Relaxed surfaces of NiAl (Pm-3m)

Miller indices refer to the conventional cell with roughly a = 2.9 Å. A slab's termination, or an adsorbate's site, needn't be the most stable one. Unless it was free, the lattice is the bulk crystal's, which may come from another functional.

A (110) slab (5 Al and 5 Ni atoms), relaxed in RPBE:
10
Lattice="2.9161 0 0 0 4.124 0 0 0 22.228" pbc="T T F"
Al 1.458 2.062 6.919
Ni 0 0 7.078
Al 1.458 0 9.038
Ni 0 2.062 9.079
Ni 0 0 11.114
Al 1.458 2.062 11.114
Ni 0 2.062 13.149
Al 1.458 0 13.19
Ni 0 0 15.15
Al 1.458 2.062 15.309

A (110) slab with O added as an adsorbate (20 Al, 20 Ni and 1 O atoms), relaxed in RPBE with the first 24 atoms held:
41
Lattice="5.8322 4.124 0 -5.8322 4.124 0 0 0 22.228" pbc="T T F"
Al -1.458 2.062 5.669
Al 1.458 2.062 5.669
Al -1.458 6.186 5.669
Al 1.458 6.186 5.669
Ni 0 0 5.828
Ni -2.916 4.124 5.828
Ni 0 4.124 5.828
Ni 2.916 4.124 5.828
Ni -2.916 2.062 7.829
Ni 0 2.062 7.829
Ni 2.916 2.062 7.829
Al -4.374 4.124 7.788
Al -1.458 4.124 7.788
Al 1.458 4.124 7.788
Al 4.374 4.124 7.788
Ni 0 6.186 7.829
Ni 0 0 9.864
Al -1.458 2.062 9.864
Al 1.458 2.062 9.864
Ni -2.916 4.124 9.864
Ni 0 4.124 9.864
Ni 2.916 4.124 9.864
Al -1.458 6.186 9.864
Al 1.458 6.186 9.864
Ni -0.044 2.077 11.919
Al -4.372 4.132 11.945
Al -1.46 4.132 11.945
Al 1.47 4.112 11.908
Al 4.362 4.112 11.908
Ni -2.916 6.141 11.939
Ni 0.044 6.201 11.919
Ni 2.916 6.17 11.895
Ni 2.916 4.053 13.844
Ni -0.051 0.039 13.864
Ni 0.051 4.163 13.864
Ni -2.916 4.281 13.938
Al -1.463 2.072 14.143
Al 1.412 2.101 14.079
Al -1.412 6.225 14.079
Al 1.463 6.196 14.143
O -2.916 2.615 15.108

A (110) slab with O added as an adsorbate (20 Al, 20 Ni and 1 O atoms), relaxed in RPBE with the first 24 atoms held:
41
Lattice="5.8322 4.124 0 -5.8322 4.124 0 0 0 22.228" pbc="T T F"
Al -1.458 2.062 5.669
Al 1.458 2.062 5.669
Al -1.458 6.186 5.669
Al 1.458 6.186 5.669
Ni 0 0 5.828
Ni -2.916 4.124 5.828
Ni 0 4.124 5.828
Ni 2.916 4.124 5.828
Ni -2.916 2.062 7.829
Ni 0 2.062 7.829
Ni 2.916 2.062 7.829
Al -4.374 4.124 7.788
Al -1.458 4.124 7.788
Al 1.458 4.124 7.788
Al 4.374 4.124 7.788
Ni 0 6.186 7.829
Ni 0 0 9.864
Al -1.458 2.062 9.864
Al 1.458 2.062 9.864
Ni -2.916 4.124 9.864
Ni 0 4.124 9.864
Ni 2.916 4.124 9.864
Al -1.458 6.186 9.864
Al 1.458 6.186 9.864
Ni -2.916 2.062 11.929
Ni 0.024 2.062 11.911
Ni 2.916 2.062 11.88
Al -4.363 4.118 11.934
Al -1.469 4.118 11.934
Al 1.469 4.13 11.934
Al 4.363 4.13 11.934
Ni -0.024 6.186 11.911
Ni 0 0 13.868
Ni -2.916 4.044 13.913
Ni 0 4.124 13.868
Ni 2.916 4.204 13.913
Al -1.439 2.062 14.091
Al 1.403 2.062 14.12
Al -1.403 6.186 14.12
Al 1.439 6.186 14.091
O 2.916 2.062 15.099
